Relaxed structures: Aea2 Si2CN4(100) on Fm-3m SrTe(100)

2 cells of Si2CN4(100) on 3 of SrTe(100), with [001] along [011]; the film is strained by +1.7% and −2.3% in the plane and −0.2% along its normal. The learned potential PET-MAD placed the film on the substrate, for up to three pairs of terminations. DFT then relaxed up to 6 Å on each side of the interface, with the rest of the substrate held and the rest of the film rigid, and the same atoms of each slab alone.

The interface (14 C, 56 N, 28 Si, 18 Sr and 18 Te atoms), relaxed in r2SCAN+rVV10:
134
Lattice="4.723 0 0 0 14.169 0 0 0 50.4" pbc="T T F"
Te 0.004 0.004 6.893
Te 0.004 4.727 6.893
Te 0.004 9.45 6.893
Sr 2.368 2.364 7.019
Sr 2.368 7.087 7.019
Sr 2.368 11.81 7.019
Sr 0.007 0.005 10.235
Sr 0.007 4.728 10.235
Sr 0.007 9.45 10.235
Te 2.365 2.365 10.278
Te 2.365 7.089 10.278
Te 2.365 11.812 10.278
Te 0 0 13.585
Sr 2.361 2.361 13.585
Te 0 4.723 13.585
Sr 2.361 7.085 13.585
Te 0 9.446 13.585
Sr 2.361 11.807 13.585
Sr 0 0 16.925
Te 2.361 2.361 16.925
Sr 0 4.723 16.925
Te 2.361 7.085 16.925
Sr 0 9.446 16.925
Te 2.361 11.807 16.925
Sr 2.316 7.057 20.228
Te 4.708 9.483 20.232
Sr 2.372 11.818 20.183
Sr 2.327 2.35 20.292
Te 4.671 4.708 20.264
Te 4.718 14.12 20.303
Te 2.183 7.15 23.469
Sr 4.635 9.304 23.486
Te 2.26 2.291 23.578
Te 2.437 11.727 23.636
Sr 4.722 0.027 23.702
Sr 4.417 4.705 23.662
N 0.207 12.585 25.741
N 3.088 5.062 25.943
Si 3.51 11.77 25.946
N 3.703 10.054 26.286
C 3.573 8.925 26.704
Si 1.858 4.612 26.949
N 1.016 0.693 26.978
C 1.159 1.877 27.03
N 1.214 3.092 27.112
Si 3.755 6.107 27.063
N 3.471 7.791 27.131
Si 1.037 13.123 27.061
N 2.643 12.56 27.242
N 0.659 5.817 27.378
N 2.8 5.38 28.542
N 0.366 12.664 28.61
Si 3.421 12.964 28.737
Si 1.236 6.071 28.963
N 3.154 0.438 29.155
C 3.262 1.619 29.342
N 0.813 10.004 29.407
N 3.32 2.812 29.546
C 1.016 8.823 29.48
N 1.181 7.624 29.585
Si 3.541 4.451 29.834
Si 1.1 11.653 29.785
N 0.446 4.93 29.994
N 2.767 11.964 29.977
N 2.796 4.897 31.344
N 0.434 11.982 31.344
Si 1.135 4.517 31.507
Si 3.497 11.601 31.507
N 0.866 2.872 31.851
N 3.228 9.956 31.851
C 0.895 1.686 32.023
C 3.256 8.771 32.023
N 0.863 0.496 32.189
N 3.224 7.581 32.189
Si 3.498 5.935 32.528
Si 1.137 13.02 32.528
N 0.435 5.555 32.693
N 2.796 12.64 32.693
N 2.801 5.555 34.061
N 0.439 12.639 34.061
Si 1.14 5.928 34.223
Si 3.502 13.012 34.223
N 3.235 0.491 34.56
N 0.874 7.575 34.56
C 3.259 1.681 34.732
C 0.897 8.766 34.732
N 3.23 2.869 34.908
N 0.869 9.953 34.908
Si 3.498 4.515 35.247
Si 1.136 11.6 35.247
N 0.436 4.889 35.405
N 2.798 11.973 35.405
N 2.796 4.897 36.777
N 0.434 11.982 36.777
Si 1.135 4.517 36.94
Si 3.497 11.601 36.94
N 0.866 2.872 37.284
N 3.228 9.956 37.284
C 0.895 1.686 37.456
C 3.256 8.771 37.456
N 0.863 0.496 37.622
N 3.224 7.581 37.622
Si 3.498 5.935 37.961
Si 1.137 13.02 37.961
N 0.435 5.555 38.126
N 2.796 12.64 38.126
N 2.791 5.537 39.483
N 0.43 12.621 39.483
Si 1.133 5.916 39.661
Si 3.495 13.001 39.661
N 3.22 0.474 40.051
N 0.858 7.559 40.051
C 3.251 1.668 40.224
C 0.889 8.753 40.224
N 3.219 2.86 40.413
N 0.858 9.945 40.413
Si 3.493 4.515 40.689
Si 1.131 11.6 40.689
N 0.435 4.881 40.844
N 2.796 11.965 40.844
N 2.782 5.055 42.19
N 0.42 12.14 42.19
Si 1.115 4.746 42.469
Si 3.476 11.831 42.469
C 0.876 1.895 42.941
N 0.962 3.081 42.91
C 3.238 8.98 42.941
N 3.324 10.165 42.91
N 0.685 0.685 42.96
Si 3.709 6.245 42.979
N 3.046 7.769 42.96
Si 1.347 13.329 42.979
N 0.447 5.848 43.526
N 2.809 12.933 43.526

The strained slab of Aea2 Si2CN4(100) alone (14 C, 56 N and 28 Si atoms), relaxed in r2SCAN+rVV10:
98
Lattice="4.723 0 0 0 14.169 0 0 0 30.72" pbc="T T F"
N 2.787 4.673 6.557
N 0.425 11.758 6.557
C 0.848 1.512 7.131
N 0.692 2.723 7.059
Si 1.326 4.252 7.084
C 3.209 8.597 7.131
N 3.053 9.808 7.06
Si 3.688 11.337 7.084
N 0.93 0.325 7.198
N 3.291 7.409 7.198
Si 3.458 5.748 7.637
Si 1.096 12.833 7.637
N 0.402 5.421 7.913
N 2.764 12.506 7.913
N 2.776 5.601 9.258
N 0.415 12.685 9.258
Si 1.111 5.963 9.413
Si 3.473 13.047 9.413
N 3.178 0.529 9.696
N 0.817 7.613 9.696
C 3.217 1.724 9.878
C 0.855 8.808 9.878
N 3.196 2.92 10.048
N 0.835 10.005 10.048
Si 3.472 4.563 10.44
Si 1.111 11.647 10.44
N 0.41 4.939 10.617
N 2.771 12.023 10.617
N 2.773 4.923 11.977
N 0.412 12.007 11.977
Si 1.112 4.542 12.139
Si 3.474 11.627 12.139
N 0.844 2.897 12.483
N 3.205 9.982 12.483
C 0.872 1.712 12.656
C 3.234 8.796 12.656
N 0.84 0.522 12.821
N 3.202 7.606 12.821
Si 3.476 5.961 13.16
Si 1.114 13.045 13.16
N 0.412 5.581 13.325
N 2.774 12.665 13.325
N 2.778 5.58 14.693
N 0.416 12.665 14.693
Si 1.118 5.954 14.855
Si 3.479 13.038 14.855
N 3.212 0.516 15.193
N 0.851 7.601 15.193
C 3.236 1.707 15.364
C 0.874 8.791 15.364
N 3.208 2.894 15.541
N 0.846 9.979 15.541
Si 3.475 4.541 15.879
Si 1.113 11.625 15.879
N 0.413 4.914 16.037
N 2.775 11.999 16.037
N 2.773 4.923 17.41
N 0.412 12.007 17.41
Si 1.112 4.542 17.572
Si 3.474 11.627 17.572
N 0.844 2.897 17.916
N 3.205 9.982 17.916
C 0.872 1.712 18.089
C 3.234 8.796 18.089
N 0.84 0.522 18.254
N 3.202 7.606 18.254
Si 3.476 5.961 18.593
Si 1.114 13.045 18.593
N 0.412 5.581 18.758
N 2.774 12.665 18.758
N 2.768 5.562 20.115
N 0.407 12.647 20.115
Si 1.111 5.942 20.293
Si 3.472 13.026 20.293
N 3.197 0.5 20.683
N 0.836 7.585 20.683
C 3.228 1.694 20.856
C 0.867 8.778 20.856
N 3.197 2.886 21.046
N 0.835 9.97 21.046
Si 3.47 4.54 21.321
Si 1.109 11.625 21.321
N 0.412 4.906 21.477
N 2.773 11.991 21.477
N 2.759 5.081 22.823
N 0.398 12.165 22.823
Si 1.092 4.772 23.101
Si 3.453 11.856 23.101
N 0.94 3.106 23.542
N 3.301 10.191 23.542
N 0.662 0.71 23.592
C 0.854 1.921 23.574
Si 3.686 6.27 23.611
N 3.024 7.795 23.592
C 3.215 9.005 23.574
Si 1.324 13.355 23.611
N 0.424 5.874 24.158
N 2.786 12.959 24.158
